Relaxed structures from a DFT study of a free-standing 0.59 nm diameter [111] nanowire of Al (Fm-3m); 12 atoms per repeat

They can include metastable forms, forms that only their symmetry keeps from distorting, and reference structures, such as a clean host or a free molecule. Many lattices were held, and may come from another functional.

A wire (12 Al atoms), relaxed in PBEsol:
12
Lattice="6.908 0 0 0 16 0 0 -8 13.8564" pbc="T F F"
Al 4.61 3.997 4.558
Al 2.023 2.976 4.781
Al 0.293 4.998 4.812
Al 3.93 2.13 6.468
Al 2.816 4.953 6.535
Al 5.271 5.88 6.455
Al 6.382 3.036 6.551
Al 1.805 2.589 7.723
Al 0.483 5.409 7.722
Al 4.616 4.018 8.492
Al 0.023 3.304 9.534
Al 2.288 4.71 9.508

A wire (12 Al atoms), relaxed in r2SCAN:
12
Lattice="6.908 0 0 0 16 0 0 -8 13.8564" pbc="T F F"
Al 6.863 4.815 4.403
Al 4.418 3.926 4.714
Al 1.933 3.443 5.301
Al 5.577 6.061 6.265
Al 6.16 2.98 6.466
Al 3.224 5.376 6.745
Al 3.685 2.619 7.111
Al 0.751 5.011 7.381
Al 1.331 1.939 7.6
Al 4.972 4.554 8.556
Al 2.488 4.078 9.143
Al 0.046 3.196 9.453
